Relaxed structures from a DFT study of these cases:
- a 2-atom Ru cluster on bare monoclinic ZrO2(-111)
- a single Ru adatom on bare monoclinic ZrO2(-111)
- a 3-atom Ru cluster on bare monoclinic ZrO2(-111)
- a 4-atom Ru cluster on bare monoclinic ZrO2(-111)
- a 5-atom Ru cluster on bare monoclinic ZrO2(-111)
- a 6-atom Ru cluster on bare monoclinic ZrO2(-111)

They can include metastable forms and reference structures, such as a clean host or a free molecule. Learned potentials proposed many of the starting structures, and made any amorphous part.

A slab (O72Ru4Zr36, net moment 2 μB), relaxed in r2SCAN+rVV10 with the first 36 atoms held:
112
Lattice="11.9703 0 0 -4.9808 11.1149 0 0 0 27.3" pbc="T T F"
O 8.003 3.232 2
O 2.352 6.937 2
O -3.298 10.642 2
O 10.682 0.442 2.446
O 5.032 4.147 2.446
O -0.619 7.852 2.446
O 4.436 0.532 2.537
O -1.214 4.237 2.537
O 5.106 7.942 2.537
O 8.232 0.659 2.926
Zr 9.528 2.347 2.899
O 2.582 4.364 2.926
Zr 3.877 6.052 2.899
O -3.069 8.069 2.926
Zr -1.773 9.757 2.899
O 1.8 2.027 3.142
O 8.12 5.732 3.142
O 2.47 9.437 3.142
Zr 3.832 2.599 3.155
Zr -1.819 6.304 3.155
Zr 4.501 10.009 3.155
Zr 6.307 0.128 3.431
Zr 0.589 0.353 3.428
Zr 0.657 3.833 3.431
Zr 6.909 4.058 3.428
Zr 6.976 7.538 3.431
Zr 1.258 7.762 3.428
O 5.876 2.143 3.948
O 0.226 5.848 3.948
O 6.546 9.553 3.948
O -0.562 2.257 4.149
O 5.758 5.962 4.149
O 0.108 9.667 4.149
O 8.593 3.098 4.498
O 2.943 6.803 4.498
O -2.708 10.508 4.498
O 3.774 2.93 5.143
O -1.874 6.664 5.143
O 4.425 10.361 5.128
O 6.69 0.219 5.511
O 1.046 3.913 5.512
O 7.353 7.594 5.515
O 0.243 0.318 5.727
O 6.575 4.009 5.736
O 0.915 7.711 5.742
Zr 5.549 2.06 6.05
Zr -0.113 5.773 6.051
Zr 6.204 9.486 6.068
O -1.401 4.181 6.186
O 4.268 0.468 6.257
Zr -0.283 2.286 6.289
Zr 6.046 5.986 6.297
O 4.931 7.87 6.276
Zr 0.404 9.703 6.309
Zr 8.621 3.618 6.509
O 4.058 5.426 6.545
Zr 2.958 7.313 6.514
Zr -2.684 10.985 6.51
O 9.739 1.751 6.614
O -1.54 9.121 6.599
Zr 2.808 3.843 6.74
Zr 8.458 0.122 6.767
Zr -2.851 7.546 6.763
O 1.797 1.87 7.075
O 8.106 5.607 7.105
O 2.441 9.307 7.084
O -3.977 9.394 7.211
O 7.303 1.983 7.312
O 1.633 5.674 7.308
O 5.187 10.405 7.606
O 4.604 2.996 7.665
O -1.07 6.631 7.689
O -0.203 2.875 8.31
O 5.968 6.214 8.351
O 0.392 10.131 8.364
O 8.916 3.647 8.658
O 3.204 7.329 8.654
O -2.365 11.039 8.692
O 2.476 3.742 8.85
O 8.098 0.027 8.913
O -3.17 7.467 8.873
Zr 1.548 1.806 9.28
O 0.13 0.227 9.354
Zr 7.688 2.074 9.388
Zr 7.744 5.567 9.402
Zr 2.004 5.737 9.386
O 6.273 8.827 9.355
Zr 2.068 9.239 9.423
Zr -3.676 9.461 9.422
Zr 4.554 3.323 9.644
Zr -1.128 6.958 9.676
O 0.892 7.53 9.728
Zr 5.133 10.682 9.671
O 5.758 1.526 9.818
Zr -1.227 3.512 9.874
O 6.602 3.875 9.858
Zr 5.023 7.191 9.866
O 0.129 5.154 9.978
Zr -0.528 10.985 9.951
O 9.537 1.708 10.281
O 3.359 1.814 10.345
O 3.876 5.354 10.297
O -2.337 5.416 10.366
O -1.603 8.961 10.376
O 3.999 9.069 10.443
O 6.713 6.601 10.82
O 1.021 10.101 10.85
O 0.277 2.406 10.854
Ru 6.671 9.038 11.425
Ru 0.27 0.459 11.509
Ru -2.881 9.665 11.924
Ru -4.527 10.3 13.431

A slab (O72Ru4Zr36, net moment 6 μB), relaxed in r2SCAN+rVV10 with the first 36 atoms held:
112
Lattice="11.9703 0 0 -4.9808 11.1149 0 0 0 27.3" pbc="T T F"
O 8.003 3.232 2
O 2.352 6.937 2
O -3.298 10.642 2
O 10.682 0.442 2.446
O 5.032 4.147 2.446
O -0.619 7.852 2.446
O 4.436 0.532 2.537
O -1.214 4.237 2.537
O 5.106 7.942 2.537
O 8.232 0.659 2.926
Zr 9.528 2.347 2.899
O 2.582 4.364 2.926
Zr 3.877 6.052 2.899
O -3.069 8.069 2.926
Zr -1.773 9.757 2.899
O 1.8 2.027 3.142
O 8.12 5.732 3.142
O 2.47 9.437 3.142
Zr 3.832 2.599 3.155
Zr -1.819 6.304 3.155
Zr 4.501 10.009 3.155
Zr 6.307 0.128 3.431
Zr 0.589 0.353 3.428
Zr 0.657 3.833 3.431
Zr 6.909 4.058 3.428
Zr 6.976 7.538 3.431
Zr 1.258 7.762 3.428
O 5.876 2.143 3.948
O 0.226 5.848 3.948
O 6.546 9.553 3.948
O -0.562 2.257 4.149
O 5.758 5.962 4.149
O 0.108 9.667 4.149
O 8.593 3.098 4.498
O 2.943 6.803 4.498
O -2.708 10.508 4.498
O 3.786 2.96 5.143
O -1.9 6.66 5.112
O 4.441 10.353 5.147
O 6.702 0.215 5.521
O 1.035 3.874 5.512
O 7.353 7.632 5.504
O 0.255 0.311 5.735
O 6.567 4.003 5.74
O 0.911 7.737 5.724
Zr 6.209 9.48 6.048
Zr 5.548 2.074 6.059
Zr -0.115 5.777 6.064
O 4.256 0.478 6.181
O 4.934 7.885 6.247
Zr -0.278 2.285 6.306
O -1.39 4.158 6.254
Zr 6.055 5.998 6.295
Zr 0.394 9.7 6.295
Zr 8.617 3.609 6.518
Zr 2.966 7.294 6.508
Zr -2.669 11.024 6.495
O 9.714 1.723 6.567
O 4.125 5.418 6.599
O -1.558 9.168 6.624
Zr 2.812 3.851 6.748
Zr -2.851 7.539 6.74
Zr 8.454 0.135 6.763
O 1.801 1.897 7.097
O 8.086 5.6 7.076
O 2.46 9.287 7.091
O 1.697 5.687 7.157
O 7.301 1.986 7.327
O -4.001 9.406 7.299
O -1.166 6.688 7.553
O 4.584 2.924 7.699
O 5.264 10.399 7.677
O 6.051 6.463 8.348
O 0.467 10.306 8.326
O -0.307 2.542 8.371
O 8.917 3.667 8.688
O 3.262 7.307 8.69
O -2.385 11.082 8.655
O 8.115 0.035 8.874
O 2.484 3.772 8.858
O -3.204 7.453 8.881
O -0.054 5.13 9.223
O 0.793 7.611 9.246
Zr 1.486 1.798 9.31
Zr 2.168 9.194 9.318
Zr 7.69 2.049 9.407
Zr 7.727 5.555 9.404
Zr 1.925 5.76 9.383
Zr -3.63 9.491 9.37
Zr -1.165 7.062 9.608
Zr 4.528 3.288 9.685
O 6.548 3.849 9.679
Zr 5.2 10.735 9.658
O 0.276 0.179 9.808
O 6.424 8.949 9.849
Zr -1.22 3.603 9.871
Zr 5.125 7.265 9.934
Zr -0.516 10.925 9.913
O 5.807 1.478 10.015
O -1.772 9.134 10.243
O 9.555 1.654 10.289
O 4.002 9.186 10.348
O 3.328 1.728 10.358
O 4.007 5.324 10.389
O -2.372 5.439 10.515
O 6.672 6.394 10.835
O 0.463 2.808 10.865
O 0.928 9.765 10.87
Ru 0.853 7.679 11.764
Ru 2.48 5.919 11.871
Ru -0.832 5.994 12.032
Ru 0.788 4.388 12.084

A slab (O72Ru4Zr36, net moment 4 μB), relaxed in r2SCAN+rVV10 with the first 36 atoms held:
112
Lattice="11.9703 0 0 -4.9808 11.1149 0 0 0 27.3" pbc="T T F"
O 8.003 3.232 2
O 2.352 6.937 2
O -3.298 10.642 2
O 10.682 0.442 2.446
O 5.032 4.147 2.446
O -0.619 7.852 2.446
O 4.436 0.532 2.537
O -1.214 4.237 2.537
O 5.106 7.942 2.537
O 8.232 0.659 2.926
Zr 9.528 2.347 2.899
O 2.582 4.364 2.926
Zr 3.877 6.052 2.899
O -3.069 8.069 2.926
Zr -1.773 9.757 2.899
O 1.8 2.027 3.142
O 8.12 5.732 3.142
O 2.47 9.437 3.142
Zr 3.832 2.599 3.155
Zr -1.819 6.304 3.155
Zr 4.501 10.009 3.155
Zr 6.307 0.128 3.431
Zr 0.589 0.353 3.428
Zr 0.657 3.833 3.431
Zr 6.909 4.058 3.428
Zr 6.976 7.538 3.431
Zr 1.258 7.762 3.428
O 5.876 2.143 3.948
O 0.226 5.848 3.948
O 6.546 9.553 3.948
O -0.562 2.257 4.149
O 5.758 5.962 4.149
O 0.108 9.667 4.149
O 8.593 3.098 4.498
O 2.943 6.803 4.498
O -2.708 10.508 4.498
O 3.785 2.956 5.143
O -1.903 6.653 5.11
O 4.439 10.348 5.149
O 6.703 0.211 5.522
O 1.036 3.875 5.515
O 7.346 7.634 5.501
O 0.255 0.312 5.733
O 6.568 4.002 5.739
O 0.915 7.734 5.727
Zr 6.205 9.479 6.048
Zr 5.548 2.074 6.059
Zr -0.112 5.774 6.072
O 4.26 0.479 6.189
Zr -0.279 2.283 6.305
O -1.388 4.159 6.263
Zr 6.058 5.996 6.293
O 4.936 7.884 6.268
Zr 0.394 9.697 6.293
Zr 8.616 3.609 6.516
Zr 2.966 7.282 6.522
Zr -2.668 11.022 6.487
O 9.711 1.723 6.56
O 4.126 5.416 6.588
O -1.563 9.176 6.605
Zr 2.815 3.857 6.75
Zr -2.858 7.546 6.728
Zr 8.455 0.135 6.764
O 1.805 1.894 7.094
O 8.092 5.6 7.069
O 2.464 9.28 7.098
O 1.699 5.684 7.175
O 7.303 1.985 7.329
O -4.002 9.409 7.297
O -1.155 6.747 7.529
O 4.59 2.933 7.698
O 5.269 10.409 7.676
O 6.05 6.437 8.348
O 0.464 10.282 8.328
O -0.314 2.494 8.374
O 8.921 3.665 8.69
O 3.245 7.289 8.707
O -2.383 11.075 8.651
O 8.117 0.027 8.875
O 2.481 3.756 8.853
O -3.217 7.447 8.869
O -0.124 5.104 9.088
Zr 1.504 1.778 9.284
O 0.788 7.595 9.29
Zr 2.177 9.173 9.31
Zr 7.694 2.042 9.408
Zr 7.722 5.554 9.414
Zr 1.849 5.707 9.427
Zr -3.633 9.487 9.369
Zr -1.184 7.057 9.578
Zr 4.535 3.289 9.687
O 6.56 3.84 9.695
Zr 5.205 10.731 9.657
O 0.288 0.175 9.835
O 6.42 8.942 9.826
Zr -1.22 3.602 9.85
Zr 5.109 7.251 9.921
Zr -0.505 10.919 9.914
O 5.811 1.47 10.009
O -1.771 9.121 10.239
O 9.56 1.65 10.291
O 4.006 9.181 10.347
O 3.333 1.722 10.356
O 4.041 5.305 10.386
O -2.354 5.45 10.521
O 6.672 6.4 10.835
O 0.499 2.839 10.852
O 0.944 9.777 10.874
Ru 0.898 7.736 11.824
Ru 1.014 4.46 11.855
Ru 2.596 6.049 11.908
Ru -0.695 5.985 11.955

A slab (O72Ru4Zr36, net moment 4 μB), relaxed in r2SCAN+rVV10 with the first 36 atoms held:
112
Lattice="11.9703 0 0 -4.9808 11.1149 0 0 0 27.3" pbc="T T F"
O 8.003 3.232 2
O 2.352 6.937 2
O -3.298 10.642 2
O 10.682 0.442 2.446
O 5.032 4.147 2.446
O -0.619 7.852 2.446
O 4.436 0.532 2.537
O -1.214 4.237 2.537
O 5.106 7.942 2.537
O 8.232 0.659 2.926
Zr 9.528 2.347 2.899
O 2.582 4.364 2.926
Zr 3.877 6.052 2.899
O -3.069 8.069 2.926
Zr -1.773 9.757 2.899
O 1.8 2.027 3.142
O 8.12 5.732 3.142
O 2.47 9.437 3.142
Zr 3.832 2.599 3.155
Zr -1.819 6.304 3.155
Zr 4.501 10.009 3.155
Zr 6.307 0.128 3.431
Zr 0.589 0.353 3.428
Zr 0.657 3.833 3.431
Zr 6.909 4.058 3.428
Zr 6.976 7.538 3.431
Zr 1.258 7.762 3.428
O 5.876 2.143 3.948
O 0.226 5.848 3.948
O 6.546 9.553 3.948
O -0.562 2.257 4.149
O 5.758 5.962 4.149
O 0.108 9.667 4.149
O 8.593 3.098 4.498
O 2.943 6.803 4.498
O -2.708 10.508 4.498
O 3.78 2.951 5.139
O -1.877 6.664 5.141
O 4.435 10.376 5.13
O 6.697 0.221 5.513
O 1.047 3.918 5.508
O 7.357 7.597 5.516
O 0.238 0.318 5.731
O 6.576 4.017 5.733
O 0.912 7.714 5.741
Zr 5.55 2.064 6.048
Zr -0.112 5.773 6.045
Zr 6.207 9.487 6.068
O 4.26 0.477 6.215
O -1.403 4.176 6.175
O 4.927 7.87 6.236
Zr -0.279 2.291 6.293
Zr 6.042 5.994 6.293
Zr 0.401 9.713 6.31
Zr 8.624 3.618 6.508
Zr 2.957 7.318 6.507
Zr -2.687 11 6.506
O 9.748 1.741 6.64
O 4.07 5.43 6.565
O -1.542 9.129 6.611
Zr 2.807 3.844 6.738
Zr 8.46 0.118 6.77
Zr -2.85 7.556 6.762
O 1.796 1.886 7.06
O 8.093 5.604 7.12
O 2.439 9.306 7.081
O -3.982 9.399 7.226
O 7.305 1.998 7.307
O 1.634 5.674 7.302
O 5.164 10.328 7.635
O 4.602 2.986 7.667
O -1.075 6.616 7.678
O -0.191 2.908 8.309
O 0.414 10.21 8.34
O 5.995 6.338 8.355
O 3.226 7.315 8.631
O 8.928 3.666 8.658
O -2.329 11.087 8.667
O 8.105 0.061 8.903
O 2.487 3.755 8.852
O -3.164 7.476 8.857
O 0.108 0.226 9.246
Zr 1.547 1.814 9.285
Zr 7.692 2.095 9.381
Zr 7.78 5.588 9.384
Zr 2.007 5.741 9.379
Zr 2.052 9.261 9.4
Zr -3.604 9.519 9.422
Zr 4.558 3.341 9.643
O 6.325 8.874 9.557
Zr -1.118 6.962 9.657
O 0.903 7.535 9.679
Zr 5.127 10.699 9.686
O 6.599 3.934 9.811
O 5.778 1.573 9.863
Zr -1.21 3.507 9.885
Zr 4.993 7.221 9.854
O 0.145 5.158 10.001
Zr -0.527 11.021 9.961
O -1.524 8.967 10.223
O 9.532 1.719 10.281
O 3.369 1.84 10.348
O 3.893 5.39 10.302
O -2.34 5.425 10.366
O 3.949 9.082 10.369
O 0.268 2.365 10.844
O 1.022 10.113 10.84
O 6.725 6.653 10.869
Ru 0.311 0.352 11.376
Ru 7.087 8.705 11.479
Ru -2.556 9.603 11.987
Ru -4.322 10.274 13.291

A slab (O72Ru4Zr36, net moment 6 μB), relaxed in r2SCAN+rVV10 with the first 36 atoms held:
112
Lattice="11.9703 0 0 -4.9808 11.1149 0 0 0 27.3" pbc="T T F"
O 8.003 3.232 2
O 2.352 6.937 2
O -3.298 10.642 2
O 10.682 0.442 2.446
O 5.032 4.147 2.446
O -0.619 7.852 2.446
O 4.436 0.532 2.537
O -1.214 4.237 2.537
O 5.106 7.942 2.537
O 8.232 0.659 2.926
Zr 9.528 2.347 2.899
O 2.582 4.364 2.926
Zr 3.877 6.052 2.899
O -3.069 8.069 2.926
Zr -1.773 9.757 2.899
O 1.8 2.027 3.142
O 8.12 5.732 3.142
O 2.47 9.437 3.142
Zr 3.832 2.599 3.155
Zr -1.819 6.304 3.155
Zr 4.501 10.009 3.155
Zr 6.307 0.128 3.431
Zr 0.589 0.353 3.428
Zr 0.657 3.833 3.431
Zr 6.909 4.058 3.428
Zr 6.976 7.538 3.431
Zr 1.258 7.762 3.428
O 5.876 2.143 3.948
O 0.226 5.848 3.948
O 6.546 9.553 3.948
O -0.562 2.257 4.149
O 5.758 5.962 4.149
O 0.108 9.667 4.149
O 8.593 3.098 4.498
O 2.943 6.803 4.498
O -2.708 10.508 4.498
O 3.765 2.964 5.125
O -1.871 6.655 5.14
O 4.443 10.369 5.143
O 6.69 0.186 5.516
O 1.042 3.927 5.512
O 7.367 7.623 5.509
O 0.241 0.303 5.742
O 6.559 4.022 5.731
O 0.927 7.723 5.735
Zr -0.102 5.771 6.049
Zr 6.209 9.479 6.046
Zr 5.54 2.074 6.062
O 4.259 0.46 6.235
O -1.391 4.182 6.221
O 4.918 7.882 6.177
Zr -0.271 2.3 6.307
Zr 6.04 5.996 6.292
Zr 0.395 9.699 6.298
Zr 8.614 3.587 6.505
Zr 2.974 7.325 6.514
Zr -2.691 11.022 6.509
O 9.756 1.717 6.609
O 4.098 5.447 6.635
O -1.579 9.134 6.565
Zr -2.843 7.551 6.738
Zr 8.45 0.141 6.767
Zr 2.805 3.829 6.758
O 1.77 1.897 7.075
O 8.114 5.59 7.063
O 2.448 9.31 7.125
O 7.32 1.984 7.226
O 1.654 5.705 7.305
O -4.015 9.38 7.302
O 4.493 2.926 7.614
O -1.051 6.691 7.667
O 5.242 10.323 7.682
O -0.262 2.787 8.338
O 6.128 6.609 8.312
O 0.351 10.042 8.356
O -2.421 11.025 8.635
O 8.956 3.665 8.671
O 3.284 7.359 8.666
O 8.135 0.073 8.877
O 2.452 3.766 8.886
O -3.169 7.456 8.85
O 6.431 3.927 9.252
Zr 7.856 5.519 9.283
Zr 1.385 1.843 9.391
Zr 7.689 2.102 9.418
Zr 2.048 5.796 9.382
Zr 2.118 9.29 9.403
Zr -3.633 9.448 9.381
O 5.662 1.472 9.539
Zr -1.097 7.044 9.643
O 0.234 0.124 9.686
Zr 4.449 3.277 9.653
Zr 5.204 10.66 9.663
O 0.948 7.626 9.808
O 0.126 5.275 9.858
Zr 5.128 7.199 9.901
Zr -0.629 10.944 9.865
Zr -1.185 3.61 9.958
O 6.467 8.865 9.998
O 9.768 1.561 10.263
O 3.892 5.402 10.284
O -2.293 5.537 10.341
O -1.753 9.089 10.295
O 3.275 1.685 10.36
O 3.985 9.128 10.372
O 0.364 2.706 10.832
O 6.611 6.064 10.844
O 1.071 10.336 10.865
Ru 6.588 3.944 11.43
Ru 6.356 1.381 11.613
Ru 8.722 2.325 11.941
Ru 7.085 2.916 13.476

A slab (O72Ru4Zr36, net moment 4 μB), relaxed in PBEsol with the first 36 atoms held:
112
Lattice="11.9703 0 0 -4.9808 11.1149 0 0 0 27.3" pbc="T T F"
O 8.003 3.232 2
O 2.352 6.937 2
O -3.298 10.642 2
O 10.682 0.442 2.446
O 5.032 4.147 2.446
O -0.619 7.852 2.446
O 4.436 0.532 2.537
O -1.214 4.237 2.537
O 5.106 7.942 2.537
O 8.232 0.659 2.926
Zr 9.528 2.347 2.899
O 2.582 4.364 2.926
Zr 3.877 6.052 2.899
O -3.069 8.069 2.926
Zr -1.773 9.757 2.899
O 1.8 2.027 3.142
O 8.12 5.732 3.142
O 2.47 9.437 3.142
Zr 3.832 2.599 3.155
Zr -1.819 6.304 3.155
Zr 4.501 10.009 3.155
Zr 6.307 0.128 3.431
Zr 0.589 0.353 3.428
Zr 0.657 3.833 3.431
Zr 6.909 4.058 3.428
Zr 6.976 7.538 3.431
Zr 1.258 7.762 3.428
O 5.876 2.143 3.948
O 0.226 5.848 3.948
O 6.546 9.553 3.948
O -0.562 2.257 4.149
O 5.758 5.962 4.149
O 0.108 9.667 4.149
O 8.593 3.098 4.498
O 2.943 6.803 4.498
O -2.708 10.508 4.498
O 3.785 2.949 5.138
O -1.907 6.649 5.102
O 4.437 10.345 5.142
O 6.7 0.213 5.515
O 1.032 3.872 5.508
O 7.34 7.633 5.492
O 0.257 0.312 5.722
O 6.57 3.999 5.728
O 0.915 7.732 5.716
Zr 5.545 2.068 6.046
Zr 6.198 9.474 6.032
Zr -0.12 5.766 6.061
O 4.259 0.477 6.182
O -1.394 4.154 6.247
Zr -0.276 2.284 6.294
Zr 6.06 5.995 6.281
O 4.935 7.881 6.26
Zr 0.397 9.696 6.28
Zr 8.612 3.606 6.508
Zr 2.961 7.279 6.513
Zr -2.671 11.019 6.477
O 9.712 1.724 6.556
O 4.127 5.416 6.572
O -1.564 9.178 6.593
Zr 2.819 3.861 6.742
Zr -2.862 7.553 6.714
Zr 8.454 0.139 6.757
O 1.805 1.892 7.081
O 8.085 5.599 7.058
O 1.702 5.678 7.147
O 2.463 9.279 7.079
O 7.307 1.986 7.315
O -4.003 9.411 7.277
O -1.167 6.753 7.503
O 4.592 2.94 7.681
O 5.263 10.409 7.653
O 6.043 6.43 8.334
O 0.469 10.286 8.308
O -0.306 2.503 8.357
O -2.381 11.073 8.635
O 8.915 3.673 8.687
O 3.238 7.281 8.69
O 2.485 3.76 8.835
O -3.23 7.449 8.844
O 8.11 0.021 8.856
O -0.147 5.098 9.012
O 0.772 7.596 9.209
Zr 1.508 1.771 9.252
Zr 2.182 9.159 9.281
Zr -3.64 9.49 9.34
Zr 7.696 2.043 9.387
Zr 7.715 5.552 9.387
Zr 1.8 5.706 9.388
Zr -1.198 7.079 9.542
Zr 5.199 10.727 9.627
Zr 4.534 3.284 9.664
O 6.556 3.834 9.678
O 0.282 0.174 9.79
Zr -1.213 3.611 9.828
O 6.42 8.944 9.817
Zr 5.106 7.249 9.903
Zr -0.503 10.912 9.884
O 5.812 1.464 9.993
O 9.56 1.64 10.25
O -1.777 9.12 10.199
O 3.34 1.717 10.317
O 4.009 9.175 10.31
O 4.053 5.31 10.398
O -2.34 5.468 10.503
O 0.496 2.811 10.832
O 6.673 6.399 10.807
O 0.926 9.731 10.846
Ru 0.9 7.698 11.696
Ru 1.008 4.436 11.787
Ru 2.605 6.008 11.829
Ru -0.68 5.97 11.864

A slab (O72Ru4Zr36, net moment 2 μB), relaxed in rev-vdW-DF2 with the first 36 atoms held:
112
Lattice="11.9703 0 0 -4.9808 11.1149 0 0 0 27.3" pbc="T T F"
O 8.003 3.232 2
O 2.352 6.937 2
O -3.298 10.642 2
O 10.682 0.442 2.446
O 5.032 4.147 2.446
O -0.619 7.852 2.446
O 4.436 0.532 2.537
O -1.214 4.237 2.537
O 5.106 7.942 2.537
O 8.232 0.659 2.926
Zr 9.528 2.347 2.899
O 2.582 4.364 2.926
Zr 3.877 6.052 2.899
O -3.069 8.069 2.926
Zr -1.773 9.757 2.899
O 1.8 2.027 3.142
O 8.12 5.732 3.142
O 2.47 9.437 3.142
Zr 3.832 2.599 3.155
Zr -1.819 6.304 3.155
Zr 4.501 10.009 3.155
Zr 6.307 0.128 3.431
Zr 0.589 0.353 3.428
Zr 0.657 3.833 3.431
Zr 6.909 4.058 3.428
Zr 6.976 7.538 3.431
Zr 1.258 7.762 3.428
O 5.876 2.143 3.948
O 0.226 5.848 3.948
O 6.546 9.553 3.948
O -0.562 2.257 4.149
O 5.758 5.962 4.149
O 0.108 9.667 4.149
O 8.593 3.098 4.498
O 2.943 6.803 4.498
O -2.708 10.508 4.498
O -1.901 6.668 5.112
O 3.77 2.955 5.157
O 4.444 10.362 5.155
O 6.703 0.213 5.524
O 1.045 3.88 5.527
O 7.346 7.638 5.51
O 0.263 0.321 5.746
O 6.561 3.999 5.75
O 0.904 7.722 5.737
Zr 5.54 2.067 6.053
Zr -0.108 5.771 6.066
Zr 6.2 9.481 6.059
O 4.252 0.468 6.191
Zr -0.275 2.291 6.318
O -1.392 4.154 6.251
Zr 6.052 6.001 6.308
O 4.924 7.887 6.26
Zr 0.398 9.694 6.31
Zr 8.608 3.601 6.522
Zr 2.953 7.274 6.54
Zr -2.674 11.024 6.513
O 9.722 1.718 6.58
O 4.122 5.412 6.606
O -1.56 9.163 6.646
Zr -2.87 7.548 6.737
Zr 8.452 0.128 6.78
Zr 2.805 3.861 6.811
O 8.083 5.596 7.087
O 2.469 9.284 7.085
O 1.799 1.903 7.156
O 1.677 5.675 7.23
O 7.295 1.969 7.34
O -4.011 9.421 7.322
O -1.213 6.651 7.549
O 4.581 2.902 7.707
O 5.272 10.396 7.71
O 0.463 10.319 8.347
O -0.306 2.556 8.406
O 6.06 6.486 8.362
O 8.933 3.628 8.675
O 3.3 7.279 8.722
O -2.385 11.079 8.69
O 8.133 0.021 8.901
O 2.51 3.811 8.94
O -3.217 7.482 8.882
O 0.736 7.643 9.062
O -0.091 5.144 9.235
Zr 2.141 9.159 9.321
Zr 1.502 1.818 9.359
Zr 7.708 2.034 9.423
Zr 7.731 5.558 9.421
Zr -3.609 9.51 9.402
Zr 1.817 5.852 9.504
Zr -1.196 7.029 9.57
Zr 4.565 3.218 9.69
O 6.582 3.835 9.689
Zr 5.193 10.739 9.699
O 0.28 0.214 9.879
Zr -1.248 3.607 9.872
O 6.424 8.979 9.871
Zr 5.148 7.308 9.962
Zr -0.47 10.886 9.981
O 5.824 1.473 10.053
O 9.565 1.661 10.341
O -1.75 9.098 10.306
O 3.335 1.695 10.417
O 4.257 5.225 10.436
O -2.338 5.44 10.426
O 3.989 9.182 10.462
O 6.717 6.433 10.863
O 1.028 9.826 10.899
O 0.47 2.936 10.953
Ru 1.168 4.57 11.913
Ru 2.052 7.71 11.895
Ru 3.164 5.655 11.973
Ru 0.127 6.594 12.09

A slab (O72Ru4Zr36, net moment 4 μB), relaxed in PBEsol with the first 36 atoms held:
112
Lattice="11.9703 0 0 -4.9808 11.1149 0 0 0 27.3" pbc="T T F"
O 8.003 3.232 2
O 2.352 6.937 2
O -3.298 10.642 2
O 10.682 0.442 2.446
O 5.032 4.147 2.446
O -0.619 7.852 2.446
O 4.436 0.532 2.537
O -1.214 4.237 2.537
O 5.106 7.942 2.537
O 8.232 0.659 2.926
Zr 9.528 2.347 2.899
O 2.582 4.364 2.926
Zr 3.877 6.052 2.899
O -3.069 8.069 2.926
Zr -1.773 9.757 2.899
O 1.8 2.027 3.142
O 8.12 5.732 3.142
O 2.47 9.437 3.142
Zr 3.832 2.599 3.155
Zr -1.819 6.304 3.155
Zr 4.501 10.009 3.155
Zr 6.307 0.128 3.431
Zr 0.589 0.353 3.428
Zr 0.657 3.833 3.431
Zr 6.909 4.058 3.428
Zr 6.976 7.538 3.431
Zr 1.258 7.762 3.428
O 5.876 2.143 3.948
O 0.226 5.848 3.948
O 6.546 9.553 3.948
O -0.562 2.257 4.149
O 5.758 5.962 4.149
O 0.108 9.667 4.149
O 8.593 3.098 4.498
O 2.943 6.803 4.498
O -2.708 10.508 4.498
O 3.778 2.945 5.134
O -1.879 6.653 5.134
O 4.432 10.369 5.124
O 6.693 0.22 5.506
O 1.042 3.917 5.501
O 7.35 7.593 5.509
O 0.237 0.317 5.719
O 6.576 4.016 5.723
O 0.912 7.712 5.73
Zr 5.544 2.057 6.034
Zr -0.116 5.765 6.033
Zr 6.2 9.48 6.053
O 4.259 0.474 6.211
O -1.406 4.174 6.176
O 4.922 7.867 6.234
Zr -0.279 2.29 6.28
Zr 6.042 5.995 6.284
Zr 0.402 9.713 6.296
Zr 8.617 3.613 6.498
Zr 2.95 7.313 6.5
Zr -2.693 10.998 6.495
O 9.746 1.742 6.626
O 4.067 5.429 6.558
O -1.543 9.129 6.595
Zr 2.807 3.846 6.732
Zr -2.846 7.559 6.747
Zr 8.461 0.122 6.764
O 1.792 1.884 7.046
O 8.087 5.602 7.111
O 2.432 9.305 7.072
O -3.98 9.395 7.196
O 7.305 1.995 7.29
O 1.633 5.669 7.288
O 4.597 2.988 7.646
O 5.162 10.335 7.614
O -1.076 6.623 7.657
O -0.192 2.901 8.292
O 5.99 6.336 8.341
O 0.401 10.2 8.326
O 8.92 3.664 8.643
O 3.21 7.315 8.621
O -2.329 11.077 8.648
O 2.481 3.749 8.837
O -3.162 7.472 8.831
O 8.099 0.059 8.885
O 0.109 0.214 9.203
Zr 1.544 1.803 9.261
Zr 7.775 5.58 9.35
Zr 7.688 2.095 9.358
Zr 2.002 5.739 9.359
Zr 2.046 9.252 9.373
Zr -3.612 9.51 9.376
O 6.319 8.867 9.504
Zr 4.551 3.334 9.616
Zr -1.126 6.955 9.635
O 0.892 7.528 9.667
Zr 5.125 10.694 9.665
O 5.773 1.573 9.849
O 6.593 3.933 9.789
Zr 4.986 7.219 9.839
Zr -1.216 3.496 9.858
Zr -0.527 11.017 9.941
O 0.138 5.153 9.984
O -1.549 8.961 10.239
O 9.521 1.718 10.25
O 3.367 1.832 10.318
O -2.342 5.42 10.328
O 3.889 5.386 10.272
O 3.945 9.08 10.33
O 0.235 2.324 10.819
O 6.734 6.67 10.842
O 1.017 10.105 10.811
Ru 0.322 0.319 11.308
Ru 7.046 8.692 11.41
Ru -2.621 9.646 11.927
Ru -4.386 10.236 13.238
